Relaxed point defects in Sc3SbTe2 (Immm)

Each is one defect in a periodic cell, named by the atoms that it adds and removes. Nearby atoms may have rearranged, and its site needn't be the most stable one. Unless it was free, the lattice is the bulk crystal's, which may come from another functional.

One interstitial H atom (HSb6Sc18Te12), relaxed in r2SCAN+rVV10 with the lattice free:
37
Lattice="-6.1905 -2.8827 6.2794 -6.1905 2.8827 -6.2794 0 -5.9403 -12.6414" pbc="T T T"
Sc -6.121 -3.022 -14.522
Sc -8.26 -5.933 -12.652
Sb -4.076 -3.094 -12.577
Sb -8.26 -3.008 -12.581
Te -10.371 -5.926 -10.554
Te -6.149 -5.926 -10.554
Sc -6.172 -2.989 -10.618
Te -6.169 -0.066 -10.51
Te -2.069 -5.708 -10.171
Te -8.26 -3.031 -8.483
Te -4.147 -2.967 -8.422
Sc -8.26 -0.12 -8.405
Sc -8.26 -5.939 -8.344
Sc -4.208 -5.905 -8.242
Sb -6.18 -0.131 -6.41
Sb -6.253 -5.977 -6.298
Sc -10.29 -3.061 -6.328
Sc -6.229 -3.061 -6.328
Sc -2.069 -2.961 -6.319
Sc -8.26 0.296 -4.49
Sc -4.191 -0.018 -4.382
Sc -4.157 -5.871 -4.338
Sc -8.26 -5.733 -4.287
Te -4.16 -2.949 -4.23
Te -8.26 -2.786 -4.225
Te -2.069 -0.038 -2.323
Te -6.182 -5.85 -2.142
Sc -10.283 -2.93 -2.085
Sc -6.236 -2.93 -2.085
Te -10.345 0.003 -2.126
Te -6.175 0.003 -2.126
Sb -4.149 -3.013 -0.131
Sb -8.26 -2.914 -0.043
Sc -3.781 -0.125 0.073
Sc -0.357 -0.125 0.073
H -2.069 -1.136 0.281
Sc -6.138 -2.901 1.897

One interstitial B atom (BSb12Sc36Te24), relaxed in r2SCAN+rVV10 with the lattice free:
73
Lattice="0 -11.7091 0 -12.3673 5.8546 0 0 -5.8545 -12.5876" pbc="T T T"
Sc -2.06 -14.486 -10.617
Sc -10.294 -8.732 -10.619
Sc -6.147 -8.745 -10.592
Sc -10.34 -2.891 -10.592
Sc -6.192 -2.878 -10.619
Te -10.391 -11.681 -10.527
Te -6.192 -11.679 -10.474
Te -2.06 -11.6 -10.462
Te -10.295 -5.824 -10.474
Te -6.096 -5.826 -10.527
Sc -2.06 -8.596 -10.413
Te -2.06 -5.651 -10.187
Te -8.234 -8.775 -8.46
Te -8.253 -2.921 -8.46
Te -12.347 -8.753 -8.419
Te -4.163 -8.758 -8.362
Te -12.324 -2.903 -8.362
Te -4.139 -2.899 -8.419
Sc -4.142 -11.697 -8.301
Sc -8.191 -5.852 -8.345
Sc -12.345 -5.842 -8.301
Sc -8.296 0.003 -8.345
Sc -4.189 -5.835 -8.204
Sc -12.298 0.02 -8.204
Sb -6.239 -11.661 -6.348
Sb -2.06 -11.652 -6.332
Sc -10.256 -8.73 -6.318
Sc -6.23 -8.73 -6.277
Sc -2.06 -8.716 -6.289
Sb -10.248 -5.806 -6.348
Sb -2.06 -5.798 -6.263
Sc -10.256 -2.875 -6.277
Sc -6.23 -2.875 -6.318
Sc -2.06 -2.862 -6.306
Sb -6.239 -5.806 -6.247
Sb -10.248 0.048 -6.247
Sc -4.189 -11.69 -4.391
Sc -12.298 -5.835 -4.391
Sc -4.142 -5.842 -4.293
Sc -12.345 0.013 -4.293
Te -4.139 -8.753 -4.175
Sc -8.296 -5.852 -4.25
Te -12.347 -2.899 -4.175
Te -4.163 -2.903 -4.233
Sc -8.191 0.003 -4.25
Te -12.324 2.951 -4.233
Te -8.253 -8.775 -4.135
Te -8.234 -2.921 -4.135
Te -2.06 -11.506 -2.408
Sc -2.06 -2.742 -2.182
Te -10.391 -5.826 -2.067
Te -6.192 -5.824 -2.12
Te -2.06 -5.745 -2.133
Te -10.295 0.03 -2.12
Te -6.096 0.028 -2.067
Sc -6.192 -8.732 -1.976
Sc -2.06 -8.632 -1.978
Sc -10.294 -2.878 -1.976
Sc -6.147 -2.891 -2.003
Sc -10.34 2.964 -2.003
Sb -4.113 -8.917 -0.004
Sb -0.007 -8.917 -0.004
Sc -4.127 -6.022 -0.004
Sc -8.249 -5.859 -0.004
Sb -4.078 -3.102 -0.004
Sb -0.041 -3.102 -0.004
Sb -8.21 -2.923 -0.004
B -2.06 -1.994 -0.004
Sc -12.36 -0.168 -0.004
Sc -3.708 -0.215 -0.004
Sc -0.411 -0.215 -0.004
Sc -8.238 -0.005 -0.004
Sb -8.277 2.932 -0.004

One interstitial N atom (NSb12Sc36Te24), relaxed in r2SCAN+rVV10 with the lattice free:
73
Lattice="0 -11.7071 0 -12.4574 5.8536 0 0 -5.8536 -12.5454" pbc="T T T"
Sc -2.079 -9.061 -10.905
Sc -2.079 -14.759 -10.584
Te -6.155 -11.676 -10.477
Sc -10.404 -8.764 -10.549
Sc -6.331 -8.758 -10.484
Te -10.46 -5.823 -10.477
Sc -10.284 -2.904 -10.484
Sc -6.211 -2.91 -10.549
Te -10.355 -11.671 -10.437
Te -2.079 -5.973 -10.435
Te -6.26 -5.817 -10.437
Te -2.079 -11.907 -10.073
Te -4.113 -8.784 -8.45
Te -0.045 -8.784 -8.45
Te -0.001 -14.638 -8.37
Te -8.357 -8.735 -8.365
Te -8.258 -2.882 -8.365
Te -4.156 -2.931 -8.37
Sc -8.247 -11.657 -8.31
Sc -8.368 -5.804 -8.31
Sc -4.181 -5.845 -8.289
Sc -12.434 0.008 -8.289
Sc -4.242 -11.7 -8.148
Sc -12.373 -5.847 -8.148
Sc -6.207 -8.793 -6.321
Sc -2.079 -8.803 -6.287
Sb -6.287 -5.862 -6.342
Sb -2.079 -5.871 -6.326
Sc -10.408 -2.939 -6.321
Sc -2.079 -2.95 -6.266
Sb -10.328 -0.009 -6.342
Sb -2.079 -11.724 -6.226
Sc -10.408 -8.793 -6.231
Sb -10.328 -5.862 -6.21
Sc -6.207 -2.939 -6.231
Sb -6.287 -0.009 -6.21
Sc -4.242 -5.847 -4.405
Sc -12.373 0.007 -4.405
Sc -4.181 -11.699 -4.263
Sc -12.434 -5.845 -4.263
Te -4.156 -8.784 -4.183
Te -0.001 -8.784 -4.183
Te -8.258 -8.735 -4.187
Sc -8.247 -5.804 -4.243
Te -8.357 -2.882 -4.187
Sc -8.368 0.05 -4.243
Te -4.113 -2.93 -4.102
Te -0.045 -2.93 -4.102
Te -2.079 -6.054 -2.479
Te -10.355 -5.817 -2.116
Te -6.155 -5.823 -2.076
Sc -6.331 -2.904 -2.068
Te -2.079 -0.12 -2.118
Te -10.46 0.031 -2.076
Te -6.26 0.036 -2.116
Sc -10.284 2.949 -2.068
Sc -2.079 -8.905 -1.968
Sc -6.211 -8.764 -2.004
Sc -10.404 -2.91 -2.004
Sc -2.079 -3.207 -1.647
Sc -0.024 -11.493 -0.004
Sb -4.147 -8.603 -0.004
Sb -0.01 -8.603 -0.004
Sc -8.286 -5.791 -0.004
Sc -3.776 -5.58 -0.004
Sc -0.382 -5.58 -0.004
N -2.079 -4.447 -0.004
Sb -8.34 -2.872 -0.004
Sb -4.423 -2.655 -0.004
Sc -8.329 0.063 -0.004
Sc -4.134 0.214 -0.004
Sb -8.275 2.981 -0.004
Sb -12.192 3.199 -0.004

One interstitial C atom (CSb12Sc36Te24), relaxed in r2SCAN+rVV10 with the lattice free:
73
Lattice="0.0001 11.7129 0 12.4611 5.8565 0 0 -5.8565 -12.5471" pbc="T T T"
Sc 8.337 0.025 -12.518
Sb 0.009 2.965 -12.502
Sb 4.212 2.951 -12.498
Sc 4.141 5.882 -12.518
Sb 8.267 8.807 -12.498
Sc 2.157 -2.918 -10.668
Sc 10.321 2.938 -10.668
Te 2.088 0.019 -10.462
Te 6.199 -0.03 -10.458
Sc 2.116 2.933 -10.543
Sc 6.292 2.893 -10.527
Te 6.279 5.826 -10.458
Te 10.39 5.875 -10.461
Sc 6.186 8.75 -10.527
Sc 10.362 8.789 -10.543
Te 2.053 5.872 -10.395
Te 10.426 11.728 -10.395
Te 0.009 -2.721 -8.737
Te 4.193 2.91 -8.393
Te 8.385 2.917 -8.359
Te 0.009 3.038 -8.4
Te 4.093 8.774 -8.359
Te 8.285 8.766 -8.393
Sc 4.138 0.004 -8.282
Sc 8.231 -0.008 -8.328
Sc 0.009 0.126 -8.262
Sc 4.247 5.848 -8.328
Sc 8.34 5.861 -8.282
Sc 0.009 6.091 -7.993
Sb 2.073 -0.141 -6.281
Sc 10.752 2.663 -6.281
Sc 2.071 2.769 -6.281
Sc 6.265 2.877 -6.281
Sb 2.342 5.614 -6.281
Sb 10.405 5.716 -6.281
Sb 6.276 5.815 -6.281
C 0.008 7.305 -6.281
Sc 1.725 8.52 -6.281
Sc 10.408 8.625 -6.281
Sc 6.214 8.733 -6.281
Sb 10.136 11.47 -6.281
Sb 6.203 11.671 -6.281
Sc 0.009 6.091 -4.568
Sc 4.138 0.004 -4.279
Sc 0.009 0.126 -4.299
Sc 8.34 5.861 -4.279
Te 4.193 2.91 -4.168
Te 8.385 2.917 -4.202
Te 0.009 3.038 -4.161
Sc 4.247 5.848 -4.233
Te 4.093 8.774 -4.202
Te 8.285 8.766 -4.168
Sc 8.232 11.705 -4.233
Te 0.009 8.992 -3.824
Te 2.053 5.872 -2.166
Te 10.426 11.728 -2.166
Te 2.088 0.019 -2.1
Te 6.279 5.826 -2.103
Te 10.39 5.875 -2.1
Te 6.199 11.682 -2.103
Sc 2.116 2.933 -2.019
Sc 6.292 2.893 -2.034
Sc 6.186 8.75 -2.034
Sc 10.362 8.789 -2.019
Sc 2.157 8.795 -1.893
Sc 10.321 14.651 -1.893
Sb 0.009 2.965 -0.059
Sb 4.212 2.951 -0.063
Sb 8.267 8.807 -0.063
Sc 0.008 0.044 0.001
Sc 0.009 5.901 -0.015
Sc 4.141 5.882 -0.043
Sc 8.337 11.738 -0.043

One interstitial O atom (OSb12Sc36Te24, net moment 0.6 μB), relaxed in r2SCAN+rVV10 with the lattice free:
73
Lattice="0 -11.7034 0 -12.4546 5.8517 0 0 -5.8517 -12.5378" pbc="T T T"
Sc -8.332 -11.665 -12.511
Sb -4.214 -8.743 -12.489
Sb -0.007 -8.739 -12.51
Sc -4.137 -5.814 -12.511
Sb -8.254 -2.891 -12.489
Sc -2.17 -14.61 -10.686
Sc -10.299 -8.758 -10.686
Te -6.187 -11.719 -10.468
Te -2.085 -11.674 -10.457
Sc -6.294 -8.798 -10.524
Sc -2.106 -8.76 -10.548
Te -6.282 -5.868 -10.468
Te -10.384 -5.823 -10.457
Sc -10.363 -2.908 -10.548
Sc -6.175 -2.946 -10.524
Te -2.035 -5.821 -10.38
Te -10.433 0.03 -10.38
Te -0.007 -14.414 -8.744
Sc -8.211 -11.698 -8.352
Te -8.389 -8.781 -8.353
Te -4.184 -8.784 -8.399
Te -0.007 -8.627 -8.396
Sc -4.258 -5.846 -8.352
Te -8.285 -2.933 -8.399
Te -4.079 -2.929 -8.353
Sc -4.146 -11.692 -8.284
Sc -8.323 -5.84 -8.284
Sc -0.007 -11.555 -8.244
Sc -0.007 -5.552 -7.933
Sb -2.08 -11.85 -6.286
Sc -10.741 -8.999 -6.286
Sc -2.067 -8.964 -6.286
Sc -6.25 -8.805 -6.286
Sb -2.336 -6.08 -6.286
Sb -10.389 -5.998 -6.286
Sb -6.261 -5.873 -6.286
O -0.007 -4.275 -6.286
Sc -10.402 -3.112 -6.286
Sc -1.728 -3.148 -6.286
Sc -6.219 -2.953 -6.286
Sb -10.133 -0.228 -6.286
Sb -6.208 -0.021 -6.286
Sc -0.007 -5.552 -4.639
Sc -4.146 -11.692 -4.288
Sc -0.007 -11.555 -4.328
Sc -8.323 -5.84 -4.288
Te -8.389 -8.781 -4.219
Te -4.184 -8.784 -4.173
Te -0.007 -8.627 -4.177
Sc -4.258 -5.846 -4.221
Te -8.285 -2.933 -4.173
Te -4.079 -2.929 -4.219
Sc -8.211 0.005 -4.221
Te -0.007 -2.711 -3.829
Te -2.035 -5.821 -2.193
Te -10.433 0.03 -2.193
Te -2.085 -11.674 -2.115
Te -6.282 -5.868 -2.104
Te -10.384 -5.823 -2.115
Te -6.187 -0.016 -2.104
Sc -6.294 -8.798 -2.049
Sc -2.106 -8.76 -2.025
Sc -10.363 -2.908 -2.025
Sc -6.175 -2.946 -2.049
Sc -2.17 -2.906 -1.887
Sc -10.299 2.946 -1.887
Sb -4.214 -8.743 -0.083
Sb -0.007 -8.739 -0.062
Sc -4.137 -5.814 -0.061
Sb -8.254 -2.891 -0.083
Sc -8.332 0.038 -0.061
Sc -0.007 -11.661 -0.013
Sc -0.007 -5.809 -0.021

One interstitial S atom (SSb12Sc36Te24), relaxed in r2SCAN+rVV10 with the lattice free:
73
Lattice="-0.0074 11.7045 0.0088 12.6006 5.8442 -0.0758 0.0762 5.8428 -12.5229" pbc="T T T"
Sc 8.464 11.672 -12.543
Sc 0.074 17.539 -12.499
Sb 8.527 20.446 -12.478
Sc 6.288 8.784 -10.656
Sc 10.595 14.417 -10.655
Sc 2.358 14.639 -10.708
Te 10.62 17.302 -10.732
Sc 2.154 8.79 -10.605
Sc 6.405 14.626 -10.62
Sc 10.81 20.33 -10.645
Te 2.214 5.882 -10.455
Te 10.554 11.537 -10.431
Te 2.138 11.718 -10.413
Te 6.326 11.722 -10.449
Te 6.397 17.566 -10.411
Te 12.625 14.729 -8.464
Te 0.579 14.83 -8.538
Te 4.151 8.82 -8.399
Te 4.346 14.671 -8.406
Te 8.479 14.745 -8.44
S 10.505 19.357 -8.395
Sc 4.243 5.901 -8.258
Te 7.872 9.003 -8.258
Sc 4.219 11.756 -8.259
Sc 8.402 11.813 -8.273
Sc 8.579 17.813 -8.266
Sc 12.426 17.8 -8.285
Sc 0.054 5.946 -8.243
Sb 10.531 11.571 -6.359
Sb 2.158 5.864 -6.276
Sb 6.358 5.864 -6.321
Sc 2.079 8.766 -6.252
Sb 2.08 11.714 -6.315
Sb 6.283 11.739 -6.268
Sc 10.519 14.459 -6.295
Sc 6.376 14.64 -6.266
Sc 10.315 8.654 -6.197
Sc 2.227 14.639 -6.22
Sc 6.116 8.786 -6.124
Sb 10.499 17.33 -6.088
Sc 8.43 11.721 -4.361
Sc 0.041 5.848 -4.33
Sc 8.352 5.838 -4.267
Sc 4.254 5.873 -4.319
Te 12.596 8.759 -4.282
Sc 4.169 11.73 -4.31
Sc 0.087 11.696 -4.245
Te 8.417 14.614 -4.153
Te 12.603 14.601 -4.193
Te 4.123 8.801 -4.107
Te 8.345 8.78 -4.144
Te 4.273 14.65 -4.131
Te 2.142 5.828 -2.191
Te 6.3 11.695 -2.194
Te 10.517 11.666 -2.21
Te 6.298 5.825 -2.122
Sc 10.5 8.728 -2.065
Sc 6.325 8.753 -2.051
Te 2.119 11.694 -2.1
Te 10.503 17.517 -2.145
Sc 2.074 2.906 -2.048
Sc 2.128 8.758 -2.006
Sc 6.353 14.611 -1.955
Sc 10.485 14.592 -2.029
Sb 4.157 2.953 -0.079
Sc 0.088 5.831 -0.098
Sb 8.414 8.749 -0.077
Sb 0.073 8.765 -0.062
Sb 4.29 8.809 -0.104
Sc 8.347 11.692 -0.094
Sb 0.004 2.899 -0.048
Sc 4.18 5.882 -0.033
Sc 4.246 11.738 -0.032
